Relaxed crystal structures

NaCuMo2N4 (R-3m), relaxed in r2SCAN+rVV10:
{"group": "R-3m", "cell": {"a": 2.928, "c": 35.438}, "sites": [["Cu", "3a", 0, 0, 0], ["Na", "3b", 0, 0, 0.5], ["Mo", "6c", 0, 0, 0.2477], ["N", "6c", 0, 0, 0.0515], ["N", "6c", 0, 0, 0.1187]]}

ZnSc2Mo3N6 (P3m1), relaxed in r2SCAN+rVV10:
{"group": "P3m1", "cell": {"a": 2.967, "c": 16.451}, "sites": [["Mo", "1b", "1/3", "2/3", 0], ["N", "1a", 0, 0, 0.077], ["Sc", "1c", "2/3", "1/3", 0.1609], ["N", "1b", "1/3", "2/3", 0.2408], ["Mo", "1a", 0, 0, 0.3208], ["N", "1b", "1/3", "2/3", 0.4039], ["Sc", "1a", 0, 0, 0.4901], ["N", "1c", "2/3", "1/3", 0.5737], ["Mo", "1b", "1/3", "2/3", 0.6521], ["N", "1c", "2/3", "1/3", 0.7258], ["Zn", "1c", "2/3", "1/3", 0.8411], ["N", "1a", 0, 0, 0.9183]]}

Na6Zn5Mo11N22 (P3m1), relaxed in r2SCAN+rVV10:
{"group": "P3m1", "cell": {"a": 2.935, "c": 62.71}, "sites": [["Mo", "1c", "2/3", "1/3", 0], ["N", "1a", 0, 0, 0.0192], ["Na", "1b", "1/3", "2/3", 0.046], ["N", "1c", "2/3", "1/3", 0.0735], ["Mo", "1a", 0, 0, 0.0919], ["N", "1c", "2/3", "1/3", 0.1114], ["Zn", "1c", "2/3", "1/3", 0.1413], ["N", "1a", 0, 0, 0.161], ["Mo", "1b", "1/3", "2/3", 0.1822], ["N", "1a", 0, 0, 0.2009], ["Na", "1c", "2/3", "1/3", 0.2279], ["N", "1b", "1/3", "2/3", 0.2549], ["Mo", "1a", 0, 0, 0.2734], ["N", "1b", "1/3", "2/3", 0.2929], ["Zn", "1b", "1/3", "2/3", 0.3228], ["N", "1c", "2/3", "1/3", 0.3424], ["Mo", "1a", 0, 0, 0.3636], ["N", "1c", "2/3", "1/3", 0.3823], ["Na", "1b", "1/3", "2/3", 0.4093], ["N", "1a", 0, 0, 0.4364], ["Mo", "1c", "2/3", "1/3", 0.4549], ["N", "1a", 0, 0, 0.4743], ["Zn", "1a", 0, 0, 0.5042], ["N", "1b", "1/3", "2/3", 0.5238], ["Mo", "1c", "2/3", "1/3", 0.545], ["N", "1b", "1/3", "2/3", 0.5637], ["Na", "1a", 0, 0, 0.5907], ["N", "1c", "2/3", "1/3", 0.6178], ["Mo", "1b", "1/3", "2/3", 0.6363], ["N", "1c", "2/3", "1/3", 0.6558], ["Zn", "1c", "2/3", "1/3", 0.6856], ["N", "1a", 0, 0, 0.7053], ["Mo", "1b", "1/3", "2/3", 0.7264], ["N", "1a", 0, 0, 0.7452], ["Na", "1c", "2/3", "1/3", 0.7722], ["N", "1b", "1/3", "2/3", 0.7992], ["Mo", "1a", 0, 0, 0.8177], ["N", "1b", "1/3", "2/3", 0.8372], ["Zn", "1b", "1/3", "2/3", 0.8671], ["N", "1c", "2/3", "1/3", 0.8867], ["Mo", "1a", 0, 0, 0.9079], ["N", "1c", "2/3", "1/3", 0.9266], ["Na", "1b", "1/3", "2/3", 0.954], ["N", "1a", 0, 0, 0.9808]]}

Na6Zn5Mo11N22 (P3m1), relaxed in PBEsol:
{"group": "P3m1", "cell": {"a": 2.927, "c": 62.825}, "sites": [["Mo", "1c", "2/3", "1/3", 0], ["N", "1a", 0, 0, 0.019], ["Na", "1b", "1/3", "2/3", 0.046], ["N", "1c", "2/3", "1/3", 0.0738], ["Mo", "1a", 0, 0, 0.0921], ["N", "1c", "2/3", "1/3", 0.1115], ["Zn", "1c", "2/3", "1/3", 0.1413], ["N", "1a", 0, 0, 0.1612], ["Mo", "1b", "1/3", "2/3", 0.1821], ["N", "1a", 0, 0, 0.2007], ["Na", "1c", "2/3", "1/3", 0.228], ["N", "1b", "1/3", "2/3", 0.2552], ["Mo", "1a", 0, 0, 0.2736], ["N", "1b", "1/3", "2/3", 0.293], ["Zn", "1b", "1/3", "2/3", 0.3227], ["N", "1c", "2/3", "1/3", 0.3426], ["Mo", "1a", 0, 0, 0.3635], ["N", "1c", "2/3", "1/3", 0.3821], ["Na", "1b", "1/3", "2/3", 0.4094], ["N", "1a", 0, 0, 0.4366], ["Mo", "1c", "2/3", "1/3", 0.455], ["N", "1a", 0, 0, 0.4743], ["Zn", "1a", 0, 0, 0.5041], ["N", "1b", "1/3", "2/3", 0.524], ["Mo", "1c", "2/3", "1/3", 0.5449], ["N", "1b", "1/3", "2/3", 0.5635], ["Na", "1a", 0, 0, 0.5908], ["N", "1c", "2/3", "1/3", 0.618], ["Mo", "1b", "1/3", "2/3", 0.6364], ["N", "1c", "2/3", "1/3", 0.6557], ["Zn", "1c", "2/3", "1/3", 0.6855], ["N", "1a", 0, 0, 0.7053], ["Mo", "1b", "1/3", "2/3", 0.7263], ["N", "1a", 0, 0, 0.7449], ["Na", "1c", "2/3", "1/3", 0.7722], ["N", "1b", "1/3", "2/3", 0.7994], ["Mo", "1a", 0, 0, 0.8178], ["N", "1b", "1/3", "2/3", 0.8371], ["Zn", "1b", "1/3", "2/3", 0.8669], ["N", "1c", "2/3", "1/3", 0.8867], ["Mo", "1a", 0, 0, 0.9077], ["N", "1c", "2/3", "1/3", 0.9262], ["Na", "1b", "1/3", "2/3", 0.954], ["N", "1a", 0, 0, 0.9809]]}

LiCuMo2N4 (R3m), relaxed in r2SCAN+rVV10:
{"group": "R3m", "cell": {"a": 2.907, "c": 32.205}, "sites": [["Mo", "3a", 0, 0, 0.3333], ["Mo", "3a", 0, 0, 0.1601], ["Li", "3a", 0, 0, 0.747], ["Cu", "3a", 0, 0, 0.5885], ["N", "3a", 0, 0, 0.96], ["N", "3a", 0, 0, 0.0368], ["N", "3a", 0, 0, 0.4561], ["N", "3a", 0, 0, 0.5307]]}

ZnIn2Mo3N6 (R3m), relaxed in r2SCAN+rVV10:
{"group": "R3m", "cell": {"a": 2.938, "c": 57.759}, "sites": [["Mo", "3a", 0, 0, 0.6667], ["Mo", "3a", 0, 0, 0.4514], ["Mo", "3a", 0, 0, 0.569], ["In", "3a", 0, 0, 0.0593], ["In", "3a", 0, 0, 0.1769], ["Zn", "3a", 0, 0, 0.2891], ["N", "3a", 0, 0, 0.9771], ["N", "3a", 0, 0, 0.0203], ["N", "3a", 0, 0, 0.0974], ["N", "3a", 0, 0, 0.1385], ["N", "3a", 0, 0, 0.2155], ["N", "3a", 0, 0, 0.2567]]}

Li6Zn5Mo11N22 (P3m1), relaxed in r2SCAN+rVV10:
{"group": "P3m1", "cell": {"a": 2.911, "c": 59.207}, "sites": [["Mo", "1c", "2/3", "1/3", 0], ["N", "1a", 0, 0, 0.0204], ["Li", "1b", "1/3", "2/3", 0.0433], ["N", "1c", "2/3", "1/3", 0.0674], ["Mo", "1a", 0, 0, 0.087], ["N", "1c", "2/3", "1/3", 0.1079], ["Zn", "1c", "2/3", "1/3", 0.1395], ["N", "1a", 0, 0, 0.1605], ["Mo", "1b", "1/3", "2/3", 0.183], ["N", "1a", 0, 0, 0.203], ["Li", "1c", "2/3", "1/3", 0.2265], ["N", "1b", "1/3", "2/3", 0.2498], ["Mo", "1a", 0, 0, 0.2696], ["N", "1b", "1/3", "2/3", 0.2903], ["Zn", "1b", "1/3", "2/3", 0.3219], ["N", "1c", "2/3", "1/3", 0.3429], ["Mo", "1a", 0, 0, 0.3654], ["N", "1c", "2/3", "1/3", 0.3854], ["Li", "1b", "1/3", "2/3", 0.4089], ["N", "1a", 0, 0, 0.4322], ["Mo", "1c", "2/3", "1/3", 0.4519], ["N", "1a", 0, 0, 0.4727], ["Zn", "1a", 0, 0, 0.5043], ["N", "1b", "1/3", "2/3", 0.5253], ["Mo", "1c", "2/3", "1/3", 0.5478], ["N", "1b", "1/3", "2/3", 0.5677], ["Li", "1a", 0, 0, 0.5913], ["N", "1c", "2/3", "1/3", 0.6146], ["Mo", "1b", "1/3", "2/3", 0.6343], ["N", "1c", "2/3", "1/3", 0.6551], ["Zn", "1c", "2/3", "1/3", 0.6867], ["N", "1a", 0, 0, 0.7077], ["Mo", "1b", "1/3", "2/3", 0.7302], ["N", "1a", 0, 0, 0.7501], ["Li", "1c", "2/3", "1/3", 0.7736], ["N", "1b", "1/3", "2/3", 0.7969], ["Mo", "1a", 0, 0, 0.8167], ["N", "1b", "1/3", "2/3", 0.8374], ["Zn", "1b", "1/3", "2/3", 0.8691], ["N", "1c", "2/3", "1/3", 0.89], ["Mo", "1a", 0, 0, 0.9126], ["N", "1c", "2/3", "1/3", 0.9324], ["Li", "1b", "1/3", "2/3", 0.9568], ["N", "1a", 0, 0, 0.9794]]}

NaMo2N3 (P63/mmc), relaxed in r2SCAN+rVV10:
{"group": "P6_3/mmc", "cell": {"a": 2.885, "c": 17.289}, "sites": [["Na", "2a", 0, 0, 0], ["Mo", "4f", "1/3", "2/3", 0.6685], ["N", "2c", "1/3", "2/3", 0.25], ["N", "4f", "1/3", "2/3", 0.0983]]}
